Relaxed structures: amorphous SiO2/HfO2 with an oxide layer of 75% W and 25% La

Each slab has the added oxide between SiO2 below and HfO2 above. Learned potentials melted, quenched and relaxed it. DFT then relaxed only its middle, for up to 12 steps.

A slab (Hf24La2O117Si24W6), relaxed in r2SCAN:
173
Lattice="10.5 0 0 0 10.5 0 0 0 30" pbc="T T F"
O 8.543 4.627 5.048
O 1.223 1.496 5.08
O 0.797 4.043 5.072
O 10.306 6.548 5.07
O 5.775 4.204 5.309
O 3.434 2.932 5.364
O 0.224 9.252 5.408
Si 10.056 5 5.553
Si 1.808 2.898 5.689
Si 1.114 0.074 5.861
Si 7.151 4.893 5.872
O 6.842 6.506 5.904
O 2.092 7.518 5.901
O 2.669 10.062 5.914
Si 0.482 7.724 5.953
O 4.549 8.046 6.21
Si 4.738 3.371 6.266
Si 3.081 8.616 6.548
Si 5.918 7.465 6.842
O 5.706 2.26 7.037
O 0.391 0.531 7.229
O 10.038 4.964 7.184
O 1.788 3.089 7.326
O 7.397 4.171 7.319
O 6.677 8.809 7.323
O 8.363 1.619 7.414
O 4.088 4.281 7.463
O 0.072 7.45 7.528
Si 7.131 2.637 7.804
Si 9.507 0.617 8.036
O 5.611 6.534 8.134
O 2.691 8.867 8.114
O 8.942 9.605 8.141
Si 2.647 4.184 8.198
O 1.87 5.605 8.188
Si 0.286 5.98 8.209
Si 7.537 9.067 8.669
O 10.012 1.314 9.343
O 6.871 2.327 9.407
O 7.596 7.69 9.482
O 2.601 3.458 9.643
Si 6.447 6.535 9.554
Si 2.765 9.65 9.568
O 6.921 10.218 9.627
O 2.704 0.802 9.742
O 10.395 5.961 9.763
O 7.238 5.194 9.879
O 4.213 9.176 10.121
Si 7.061 1.09 10.465
Si 2.24 2.151 10.546
O 9.152 3.526 10.548
O 1.62 9.138 10.61
Si 9.71 2.037 10.727
O 5.426 6.886 10.764
O 0.751 2.015 11.242
Si 8.011 4.537 11.163
O 8.467 1.154 11.298
Si 4.553 8.122 11.308
Si 10.497 5.839 11.389
O 5.93 1.034 11.637
O 2.964 2.665 11.949
O 1.025 4.676 11.888
O 8.975 5.637 11.902
O 3.18 7.543 11.921
O 0.526 7.224 12.04
Si 1.734 8.296 12.015
O 6.89 3.901 12.069
O 5.35 8.981 12.417
Si 1.985 3.76 12.825
Si 5.662 10.486 12.891
La 5.23 3.201 13.305
O 1.642 9.115 13.41
O 3.176 4.665 13.489
O 4.551 0.781 13.701
O 9.09 2.837 13.672
O 7.045 10.316 13.767
O 1.277 2.878 13.958
O 9.452 8.694 14.581
O 1.986 6.448 14.795
O 6.813 7.638 14.857
La 2.539 0.873 14.969
W 7.737 9.064 14.963
W 9.942 2.573 15.14
O 6.481 3.076 15.144
Hf 0.863 8.069 15.075
O 0.167 0.939 15.223
O 3.519 3.322 15.548
W 3.023 5.051 15.533
O 4.51 5.944 15.936
O 0.174 4.059 15.976
O 10.371 6.773 16.279
O 8.583 2.297 16.39
O 1.761 9.166 16.389
O 5.5 1.082 16.592
O 7.533 9.681 16.605
W 6.689 2.407 16.818
O 4.441 9.158 16.905
O 2.693 0.947 17.17
O 2.177 5.175 17.156
W 0.035 5.404 17.478
Hf 4.522 7.268 17.591
O 6.07 3.812 17.702
O 8.866 4.887 17.776
W 2.588 9.866 18.072
Hf 6.004 10.051 18.088
O 6.186 7.888 18.358
O 7.089 1.362 18.464
O 2.984 8.069 18.616
O 0.531 4.013 18.792
O 0.347 6.532 18.875
O 4.127 5.769 19.082
O 1.182 10.286 19.071
O 4.08 10.493 19.142
Hf 2.411 4.113 19.597
O 7.359 5.747 19.671
O 7.234 9.718 19.692
O 4.198 3.045 19.783
Hf 8.919 4.131 19.785
Hf 5.766 4.464 19.754
O 9.481 2.203 20.059
Hf 7.209 7.717 20.315
O 7.185 3.176 20.377
O 1.888 2.46 20.527
Hf 7.587 1.084 20.599
Hf 0.45 0.991 20.815
Hf 3.804 1.291 20.832
O 9.136 7.912 20.814
Hf 0.303 6.948 20.932
Hf 3.768 6.949 20.938
O 5.383 8.043 21.01
O 2.17 5.288 21.123
O 2.031 7.882 21.11
O 5.659 0.695 21.248
O 9.608 5.159 21.242
O 2.236 0.129 21.381
O 9.209 0.094 21.353
O 5.245 5.304 21.394
O 0.385 1.323 22.96
O 3.892 1.319 22.955
O 7.397 1.319 22.955
O 0.395 6.575 22.969
O 3.901 6.574 22.96
O 7.396 6.572 22.964
O 3.896 4.046 23.146
O 0.393 4.049 23.158
O 7.395 4.045 23.155
O 0.391 9.294 23.161
O 3.892 9.294 23.154
O 7.395 9.291 23.156
Hf 2.146 5.165 23.444
Hf 5.646 5.163 23.443
Hf 2.142 10.411 23.443
Hf 5.644 10.408 23.437
Hf 9.141 10.412 23.444
Hf 9.143 5.164 23.45
Hf 0.391 2.576 24.544
Hf 3.894 2.576 24.537
Hf 7.392 2.572 24.541
Hf 3.894 7.825 24.547
Hf 0.393 7.827 24.554
Hf 7.393 7.824 24.55
O 2.141 1.284 24.911
O 5.644 1.28 24.906
O 9.139 1.281 24.917
O 2.152 6.533 24.919
O 5.644 6.53 24.92
O 9.142 6.532 24.926
O 2.147 3.724 24.966
O 5.641 3.722 24.967
O 9.141 3.723 24.974
O 2.143 8.976 24.974
O 5.643 8.974 24.97
O 9.141 8.975 24.978

A slab (Hf24La2O117Si24W6), relaxed in r2SCAN:
173
Lattice="10.5 0 0 0 10.5 0 0 0 31" pbc="T T F"
O 5.078 5.465 5.545
O 4.267 8.167 5.491
O 4.216 2.88 5.619
O 3.462 0.288 5.734
O 9.48 2.924 5.931
O 1.594 2.156 6.013
O 6.843 3.628 5.983
O 1.657 8.867 6.13
Si 5.261 3.991 6.244
Si 5.203 6.975 6.17
Si 3.259 9.254 6.241
Si 3.172 1.799 6.29
O 6.788 7.422 6.272
O 10.28 0.239 6.366
O 8.656 5.58 6.454
O 9.494 8.159 6.502
Si 0.085 1.847 6.562
Si 8.335 3.964 6.558
Si 8.275 7.118 6.934
Si 0.212 9.227 6.853
O 4.516 6.729 7.61
O 3.715 9.208 7.812
O 3.427 1.845 7.901
O 4.916 3.97 7.857
O 8.313 3.641 8.139
O 0.013 2.103 8.164
O 0.502 9.185 8.472
O 8.092 7.309 8.554
Si 3.869 7.798 8.609
Si 4.4 2.756 8.83
Si 9.313 2.744 9.032
O 2.362 7.375 9.037
O 5.733 1.923 9.225
Si 1.145 8.25 9.63
O 8.265 1.786 9.897
O 10.488 7.144 9.957
Si 8.894 7.437 9.968
O 4.723 7.652 9.979
O 3.62 3.373 10.056
O 9.989 3.726 10.126
Si 6.738 1.416 10.358
O 8.865 8.924 10.634
O 6.731 10.304 10.572
O 1.724 9.181 10.846
O 8.071 6.474 10.967
O 3.446 5.619 11.414
Si 4.353 6.954 11.415
Si 3.182 4.013 11.468
Si 0.06 3.619 11.639
O 1.616 3.949 11.638
Si 7.776 9.617 11.597
O 6.026 1.916 11.745
O 3.657 0.397 11.795
O 5.675 6.325 12.09
Si 2.781 9.525 12.069
O 10.347 2.139 12.199
O 3.745 8.215 12.241
Si 7.176 6.811 12.261
Si 4.617 1.558 12.524
O 7.022 8.428 12.472
O 3.856 3.016 12.584
O 9.916 4.794 12.581
O 8.266 0.029 12.809
O 1.923 9.709 13.443
O 7.879 6.192 13.552
Si 8.896 4.96 13.801
La 10.12 0.902 13.918
O 8.081 3.547 13.861
O 4.995 0.926 13.973
O 10.189 8.745 14.528
O 2.616 7.362 14.582
La 6.605 9.838 14.764
O 0.453 3.03 14.993
O 5.222 5.645 15.043
W 1.33 8.728 15.124
Si 7.463 2.846 15.174
O 5.84 2.983 15.213
O 7.996 1.339 15.269
O 9.522 5.289 15.261
O 2.957 2.086 15.36
O 5.014 8.257 15.469
O 2.849 4.779 15.615
W 4.074 6.754 15.648
W 4.612 1.931 16.05
O 1.445 10.322 16.008
W 1.723 3.514 16.113
O 7.774 3.823 16.426
O 5.143 0.336 16.503
O 1.179 7.725 16.62
W 9.343 4.612 17.055
O 0.736 4.795 17.098
O 7.487 9.411 17.093
O 1.693 2.341 17.545
O 3.781 6.692 17.461
O 4.423 2.654 17.678
O 10.081 9.885 17.877
O 8.827 5.965 18.02
Hf 1.39 0.438 18.14
O 9.516 3.119 18.07
O 2.602 9.319 18.436
Hf 1.953 7.339 18.48
W 8.456 9.593 18.523
O 0.181 7.497 19.155
O 7.964 0.576 19.398
O 2.51 5.498 19.495
O 8.104 8.134 19.594
O 5.34 0.793 19.721
O 2.773 1.009 19.663
O 0.213 1.112 19.695
O 5.173 4.446 19.824
O 5.229 8.014 19.78
Hf 4.351 2.543 19.899
O 8.147 4.497 20.03
O 0.123 4.621 20.025
Hf 9.466 6.263 20.119
Hf 4.072 9.707 20.122
Hf 9.616 2.862 20.162
Hf 4.307 6.251 20.209
O 2.646 7.956 20.546
Hf 6.871 0.798 21.299
Hf 1.491 0.912 21.341
Hf 6.711 4.376 21.322
Hf 1.716 4.623 21.287
Hf 6.855 8.07 21.343
O 5.735 2.582 21.418
O 3.052 2.95 21.444
O 5.865 6.236 21.547
O 0.685 9.48 21.506
O 0.544 2.766 21.608
O 0.615 6.61 21.59
O 5.653 9.687 21.598
O 8.267 2.524 21.665
Si 1.405 8.047 21.673
O 8.363 6.508 21.764
O 8.161 9.748 21.793
O 3.144 10.147 21.806
O 3.249 5.919 21.872
O 1.895 1.022 23.401
O 7.144 1.019 23.402
O 1.895 4.52 23.403
O 7.142 4.521 23.403
O 1.894 8.021 23.401
O 7.145 8.017 23.401
O 4.422 1.022 23.602
O 9.674 1.018 23.601
O 4.422 4.524 23.601
O 9.672 4.516 23.602
O 4.423 8.022 23.599
O 9.673 8.019 23.599
Hf 3.312 2.772 23.886
Hf 8.561 2.767 23.887
Hf 3.311 6.273 23.886
Hf 8.562 6.268 23.886
Hf 3.312 9.771 23.886
Hf 8.563 9.77 23.886
Hf 0.65 1.017 24.989
Hf 5.897 1.02 24.988
Hf 0.648 4.516 24.989
Hf 5.897 4.521 24.99
Hf 0.647 8.017 24.988
Hf 5.9 8.02 24.988
O 1.946 2.769 25.359
O 4.752 2.773 25.414
O 7.192 2.769 25.358
O 10.005 2.767 25.414
O 1.946 6.271 25.36
O 4.755 6.274 25.413
O 7.196 6.272 25.36
O 10.005 6.268 25.411
O 1.946 9.769 25.359
O 4.754 9.77 25.413
O 7.195 9.772 25.358
O 10.005 9.768 25.413

A slab (Hf24La2O117Si24W6), relaxed in r2SCAN:
173
Lattice="10.5 0 0 0 10.5 0 0 0 31" pbc="T T F"
O 6.141 0.869 5.48
O 4.824 8.987 5.601
O 6.362 3.542 5.707
O 5.346 5.989 5.659
O 8.602 1.873 5.767
O 3.577 0.885 6.101
Si 7.016 2.098 6.107
Si 4.957 0.007 6.208
O 0.947 1.643 6.241
O 10.083 3.88 6.23
O 1.465 5.712 6.335
O 9.335 6.486 6.291
Si 5.143 7.518 6.268
Si 9.977 2.309 6.576
Si 5.979 4.816 6.637
O 6.708 7.78 6.749
Si 10.425 5.354 6.787
Si 2.174 0.802 6.921
O 1.809 9.721 6.893
O 3.753 7.246 7.131
Si 7.979 6.825 7.167
O 7.331 5.355 7.356
Si 2.366 6.455 7.486
O 6.782 2.084 7.72
O 5.356 10.391 7.806
O 5.014 4.557 7.917
O 1.222 7.476 8.031
O 9.706 1.882 8.123
Si 1.21 9.049 8.241
O 10.347 5.186 8.402
O 2.41 1.189 8.517
O 8.545 7.534 8.486
O 10.334 9.829 8.516
Si 6.513 0.741 8.577
O 2.702 5.34 8.613
O 7.905 10.429 8.596
Si 9.359 0.531 8.957
Si 4.13 4.897 9.233
O 2.153 9.341 9.537
Si 2.481 0.375 9.925
Si 10.252 5.466 9.983
O 6.163 1.156 10.093
O 4.935 5.982 10.125
Si 8.767 7.191 10.055
O 3.79 3.65 10.196
O 8.62 5.54 10.254
O 10.409 7.091 10.311
O 9.309 0.892 10.519
O 3.833 0.44 10.732
O 1.368 1.038 10.885
O 0.677 4.604 10.98
O 8.011 8.045 11.176
Si 5.222 0.924 11.399
Si 10.447 1.123 11.614
Si 4.888 6.313 11.71
Si 3.873 3.518 11.8
O 3.85 7.539 11.864
O 4.923 2.374 12.145
O 10.331 2.558 12.331
Si 0.866 3.779 12.372
O 6.311 6.524 12.376
O 2.418 3.258 12.476
O 4.279 4.965 12.489
O 5.722 10.443 12.522
Si 7.672 7.385 12.666
O 10.288 0.037 12.781
O 2.128 9.317 12.974
O 8.885 6.371 13.079
Si 3.018 7.963 13.197
O 1.97 6.731 13.491
O 0.654 4.596 13.745
Si 0.749 9.704 13.736
O 7.44 8.41 13.841
Hf 0.032 6.509 14.098
O 10.474 8.445 14.287
O 4.02 8.078 14.421
La 5.753 9.62 14.605
La 2.981 4.963 15.022
O 1.127 0.119 15.067
O 3.899 0.82 15.369
O 1.973 2.8 15.439
O 4.778 3.548 15.828
W 2.319 1.173 15.958
O 0.831 6.413 16.069
O 7.257 0.046 16.446
O 3.892 6.617 16.682
O 7.396 3.176 16.788
O 9.609 8.474 16.956
O 4.537 9.279 17.115
O 7.14 7.918 17.212
W 5.779 3.342 17.287
O 2.482 4.32 17.489
O 1.867 8.612 17.478
W 0.281 7.314 17.577
W 7.886 9.434 17.616
W 3.596 7.971 17.735
O 2.251 1.036 17.768
O 9.652 5.968 18.002
O 5.605 4.916 18.161
O 5.344 1.915 18.403
O 9.346 10.418 18.404
O 2.114 6.581 18.698
W 2.351 4.833 19.137
O 6.974 9.72 19.284
O 4.503 7.715 19.408
O 0.007 7.654 19.556
O 3.103 3.009 19.69
O 0.604 4.72 19.738
Hf 2.248 1.115 19.822
O 0.435 2.151 19.814
O 7.633 4.639 19.77
O 7.557 7.148 19.894
O 7.638 1.756 20.038
Hf 5.93 5.855 19.951
Hf 9.229 5.903 20.047
Hf 5.814 0.757 20.053
Hf 9.493 0.778 20.134
O 3.899 5.31 20.109
O 3.833 10.364 20.184
O 0.932 10.223 20.473
Hf 7.579 3.318 21.34
Hf 0.413 8.518 21.326
Hf 7.462 8.544 21.335
Hf 4.158 8.589 21.284
O 9.086 9.71 21.365
Hf 0.548 3.405 21.451
Hf 3.909 3.637 21.493
O 5.827 4.515 21.489
O 9.321 4.505 21.57
O 5.88 9.779 21.572
O 5.593 2.021 21.662
O 5.682 7.22 21.741
O 2.299 7.828 21.673
O 2.296 1.929 21.82
O 2.172 4.559 21.794
O 9.295 7.18 21.81
O 9.331 2.007 21.897
O 0.504 3.133 23.482
O 3.998 3.135 23.48
O 7.506 3.132 23.479
O 0.503 8.382 23.477
O 3.998 8.385 23.477
O 7.506 8.383 23.474
O 0.507 0.606 23.671
O 4.006 0.61 23.671
O 7.507 0.608 23.672
O 0.508 5.855 23.673
O 4.005 5.859 23.672
O 7.508 5.856 23.666
Hf 2.256 1.727 23.964
Hf 5.757 1.725 23.963
Hf 9.258 1.724 23.964
Hf 2.256 6.976 23.963
Hf 5.758 6.974 23.958
Hf 9.258 6.973 23.959
Hf 0.507 4.389 25.066
Hf 4.006 4.392 25.063
Hf 7.508 4.391 25.059
Hf 0.506 9.638 25.061
Hf 4.005 9.641 25.061
Hf 7.507 9.637 25.06
O 2.255 3.099 25.436
O 5.755 3.1 25.431
O 9.257 3.097 25.434
O 2.254 8.349 25.432
O 5.756 8.348 25.426
O 9.256 8.346 25.429
O 2.257 0.291 25.491
O 5.756 0.289 25.489
O 9.257 0.287 25.491
O 2.259 5.542 25.493
O 5.759 5.54 25.486
O 9.255 5.54 25.488

A slab (Hf24La2O117Si24W6), relaxed in r2SCAN:
173
Lattice="10.5 0 0 0 10.5 0 0 0 31" pbc="T T F"
O 1.266 4.502 5.484
O 0.423 7.21 5.592
O 9.204 5.132 5.661
O 2.024 1.841 5.809
O 6.231 4.824 5.849
O 7.524 7.031 5.918
O 1.295 9.807 5.877
Si 0.225 5.643 6.048
O 9.134 9.117 6.032
O 6.347 9.361 5.999
O 3.734 3.728 6.193
Si 2.143 3.384 6.313
Si 7.704 5.474 6.255
Si 0.193 8.676 6.317
O 3.873 10.435 6.401
Si 2.305 0.413 6.543
Si 7.675 8.526 6.479
Si 4.957 4.532 6.877
Si 5.14 9.681 7.074
O 4.251 5.845 7.516
O 0.579 5.734 7.642
O 7.866 5.01 7.804
O 4.654 8.32 7.813
O 1.551 3.405 7.855
O 0.396 8.59 7.909
O 2.048 0.667 8.126
O 5.615 3.677 8.094
O 7.579 8.41 8.104
O 5.914 10.472 8.276
O 7.849 2.363 8.543
Si 7.139 3.821 8.623
Si 4.088 7.032 8.603
Si 1.022 4.642 8.767
O 2.556 7.418 8.953
Si 7.001 9.549 9.099
Si 1.189 8.236 9.257
O 10.351 1.411 9.477
O 8.254 10.457 9.491
Si 1.328 0.695 9.576
Si 8.722 1.478 9.651
O 10.209 4.632 9.745
O 2.225 4.926 9.85
O 4.863 6.69 9.966
O 0.19 7.281 10.105
O 1.334 9.633 10.065
O 7.035 4.258 10.159
O 6.476 8.782 10.401
O 2.262 1.498 10.629
Si 10.132 5.935 10.79
O 8.304 1.915 11.144
O 8.592 6.085 11.23
Si 2.18 5.027 11.494
Si 7.405 5.024 11.511
Si 4.81 6.57 11.57
O 0.719 5.564 11.947
Si 6.12 9.157 11.917
O 5.207 10.466 11.889
O 3.356 6.034 12.008
O 6.038 5.672 12.07
Si 2.31 2.006 12.173
O 2.442 3.611 12.168
O 5.08 7.958 12.421
Si 7.812 2.389 12.612
O 7.874 4.003 12.65
O 0.914 1.53 12.821
O 7.439 9.353 12.82
O 3.587 1.542 13.044
O 6.306 1.952 13.004
Si 5.067 0.909 13.214
O 9.54 7.659 13.209
O 8.896 1.928 13.689
Si 10.338 1.284 14.003
O 10.04 10.173 14.03
W 8.755 8.826 14.148
O 5.159 10.464 14.538
O 7.117 7.818 14.821
La 4.723 7.968 15.184
O 0.405 1.907 15.351
O 7.746 10.462 15.433
O 5.902 2.17 15.715
O 3.205 6.139 15.741
O 9.249 8.15 15.836
O 0.505 4.922 15.975
O 8.48 5.393 16.132
W 6.342 0.513 16.31
W 7.832 6.968 16.46
O 3.017 9.071 16.513
O 6.096 6.376 16.614
W 1.907 5.586 16.834
O 5.617 9.348 16.904
Hf 0.35 2.925 17.001
La 6.715 3.874 17.027
O 8.948 2.844 17.472
O 2.256 4.064 17.653
O 4.314 0.798 17.808
O 7.111 1.148 17.826
O 1.264 1.576 18.031
O 1.43 6.797 18.086
W 3.748 9.485 18.07
O 8.2 7.319 18.204
O 4.932 3.037 18.431
O 4.294 7.818 18.641
O 2.387 9.795 19.229
O 7.247 3.862 19.322
Hf 8.399 2.184 19.4
W 4.865 1.686 19.544
O 10.258 3.037 19.658
O 4.911 10.117 19.78
O 9.764 0.526 19.894
O 10.061 5.585 19.903
Hf 1.089 1.51 19.957
O 3.09 5.474 20.014
O 6.494 6.195 20.179
Hf 1.324 6.702 20.177
Hf 8.473 6.911 20.185
O 6.588 1.332 20.258
O 3.176 1.499 20.25
Hf 4.603 6.936 20.475
O 10.328 8.011 20.606
O 7.932 8.702 20.88
O 4.917 3.193 21.005
O 2.703 7.907 21.004
Hf 6.684 4.379 21.267
Hf 3.265 9.819 21.33
O 1.433 3.046 21.435
O 8.361 3.131 21.415
Hf 10.109 4.199 21.407
Hf 9.782 9.754 21.433
Hf 6.449 10.014 21.445
Hf 3.148 4.145 21.513
O 5.053 8.474 21.625
O 1.268 0.107 21.704
O 1.286 5.583 21.915
O 8.371 5.674 21.881
O 4.779 5.519 21.985
O 8.239 0.387 22.054
O 4.763 0.538 22.064
O 6.559 4.446 23.582
O 10.056 4.449 23.579
O 3.056 4.454 23.579
O 3.051 9.7 23.579
O 6.557 9.697 23.584
O 10.047 9.7 23.582
O 3.056 1.724 23.78
O 6.557 1.721 23.787
O 10.054 1.725 23.783
O 3.054 6.976 23.765
O 6.553 6.97 23.772
O 10.051 6.974 23.769
Hf 1.303 0.61 24.068
Hf 4.804 0.61 24.075
Hf 8.305 0.607 24.076
Hf 1.303 5.859 24.057
Hf 4.802 5.857 24.063
Hf 8.303 5.855 24.063
Hf 3.056 3.196 25.165
Hf 6.558 3.192 25.169
Hf 10.058 3.195 25.167
Hf 3.052 8.44 25.158
Hf 6.554 8.438 25.163
Hf 10.052 8.439 25.161
O 1.305 4.485 25.53
O 4.803 4.483 25.534
O 8.308 4.483 25.537
O 1.299 9.729 25.533
O 4.799 9.728 25.537
O 8.302 9.727 25.542
O 1.307 2.044 25.596
O 4.806 2.044 25.601
O 8.307 2.042 25.604
O 1.304 7.289 25.585
O 4.801 7.288 25.589
O 8.303 7.286 25.589

A slab (Hf24La2O117Si24W6), relaxed in r2SCAN:
173
Lattice="10.5 0 0 0 10.5 0 0 0 31" pbc="T T F"
O 4.432 2.27 5.446
O 1.666 3.479 5.563
O 6.175 0.134 5.731
O 9.395 3.806 5.79
O 7.003 2.709 5.864
O 8.606 9.774 6.115
Si 5.783 1.675 6.173
Si 3.135 2.977 6.179
O 7.207 5.324 6.406
O 6.801 7.912 6.388
O 0.163 8.031 6.438
Si 0.353 3.848 6.514
Si 7.929 3.869 6.517
Si 7.053 9.508 6.558
O 0.58 0.2 6.671
O 3.737 4.37 6.744
O 2.503 6.864 6.891
Si 10.016 9.482 6.854
O 0.433 5.36 7.131
O 2.725 1.775 7.184
Si 6.63 6.561 7.293
Si 0.928 6.899 7.344
Si 3.577 5.791 7.49
O 5.041 6.431 7.582
Si 1.262 1.297 7.674
O 0.365 2.667 7.661
O 5.627 1.62 7.808
O 8.175 3.65 8.103
O 6.676 9.743 8.13
O 9.646 9.429 8.423
O 7.392 6.573 8.738
Si 6.426 0.661 8.865
O 2.892 5.455 8.921
O 0.65 7.372 8.899
O 1.536 0.612 9.103
O 7.923 1.244 9.128
Si 8.625 2.643 9.379
Si 10.219 8.563 9.627
O 10.047 2.066 10.014
O 5.657 0.529 10.303
Si 7.821 6.833 10.271
Si 0.599 0.829 10.444
O 8.956 7.957 10.389
Si 2.973 5.609 10.514
O 7.891 3.319 10.625
O 0.208 9.722 10.681
O 2.878 7.233 10.787
O 4.488 5.187 11.001
O 6.46 7.241 11.037
O 8.527 5.656 11.104
O 1.888 4.764 11.311
O 4.929 2.686 11.582
Si 5.739 1.282 11.739
O 1.233 1.39 11.796
Si 8.091 4.303 11.881
Si 5.07 4.193 12.127
Si 3.214 8.016 12.135
O 4.68 8.674 12.189
O 7.297 1.361 12.303
O 6.604 4.5 12.505
Si 6.047 7.826 12.468
O 2.053 9.111 12.488
La 0.9 3.391 12.761
O 9.155 3.931 13.023
O 7.316 8.62 13.014
O 5.249 0.722 13.229
O 0.238 7.009 13.409
O 3.068 6.955 13.377
O 4.198 4.538 13.502
O 5.645 6.752 13.638
W 0.679 8.632 13.647
O 9.633 9.615 13.671
Si 6.74 1.161 13.862
Si 4.231 6.074 14.048
Si 8.152 9.119 14.297
O 6.888 2.504 14.678
O 7.41 10.479 14.748
O 1.403 8.769 15.239
O 0.902 3.123 15.329
O 8.409 8.06 15.444
O 4.001 6.187 15.657
La 7.979 3.901 15.939
O 5.325 3.898 16.154
O 8.885 1.63 16.43
O 3.516 10.443 16.431
O 5.994 8.412 16.811
O 0.833 0.733 16.869
W 1.082 2.507 16.982
W 4.91 5.303 17.024
O 1.516 5.555 17.042
O 9.293 5.991 17.006
O 6.053 0.586 17.122
Hf 1.73 9.468 17.248
O 6.613 5.9 17.273
Hf 7.925 7.63 17.433
W 4.829 9.647 17.375
O 0.171 8.182 17.531
W 7.802 0.978 17.645
O 2.734 2.73 17.576
O 3.394 8.299 17.642
O 8.206 9.721 17.75
O 7.125 2.84 17.904
O 10.341 3.286 18.033
W 0.339 6.395 17.959
O 4.039 4.687 18.421
O 1.909 9.837 19.187
O 4.817 9.789 19.176
O 8.377 7.184 19.276
O 8.315 1.302 19.439
O 1.697 7.072 19.4
O 10.361 5.475 19.502
O 4.886 7.104 19.518
O 5.054 1.768 19.572
O 1.469 1.91 19.675
Hf 3.335 2.938 19.7
Hf 3.285 8.28 19.802
Hf 6.747 2.986 19.937
Hf 10.475 3.374 20.243
O 8.311 4.15 20.265
O 2.034 4.272 20.409
O 5.239 4.171 20.569
Hf 1.487 0.375 21.017
Hf 8.726 6.064 20.985
O 10.267 9.886 21.028
Hf 5.065 0.393 21.132
Hf 5.113 6.047 21.119
Hf 8.529 0.257 21.247
Hf 1.326 6 21.168
O 6.775 9.836 21.163
O 3.324 9.736 21.305
O 3.332 1.873 21.517
O 6.826 1.865 21.603
O 10.168 1.877 21.572
O 6.871 6.756 21.6
O 3.243 6.953 21.555
O 10.261 7.22 21.629
O 10.334 4.657 21.736
O 1.538 0.687 23.251
O 5.039 0.691 23.251
O 8.546 0.687 23.252
O 1.537 5.937 23.252
O 5.036 5.94 23.25
O 8.546 5.939 23.252
O 1.537 3.216 23.448
O 5.034 3.219 23.444
O 8.535 3.216 23.449
O 5.034 8.467 23.448
O 1.534 8.465 23.451
O 8.531 8.465 23.45
Hf 3.285 2.104 23.735
Hf 6.784 2.106 23.736
Hf 10.286 2.103 23.735
Hf 3.283 7.355 23.737
Hf 6.782 7.354 23.738
Hf 10.283 7.353 23.738
Hf 1.537 4.689 24.837
Hf 5.035 4.69 24.835
Hf 8.538 4.689 24.836
Hf 1.535 9.94 24.837
Hf 5.035 9.94 24.836
Hf 8.535 9.939 24.837
O 3.284 0.735 25.208
O 6.787 0.734 25.206
O 10.287 0.733 25.209
O 3.285 5.985 25.209
O 6.786 5.983 25.207
O 10.287 5.984 25.212
O 3.287 3.543 25.261
O 6.783 3.544 25.261
O 10.287 3.543 25.259
O 3.285 8.795 25.262
O 6.781 8.793 25.264
O 10.282 8.793 25.262
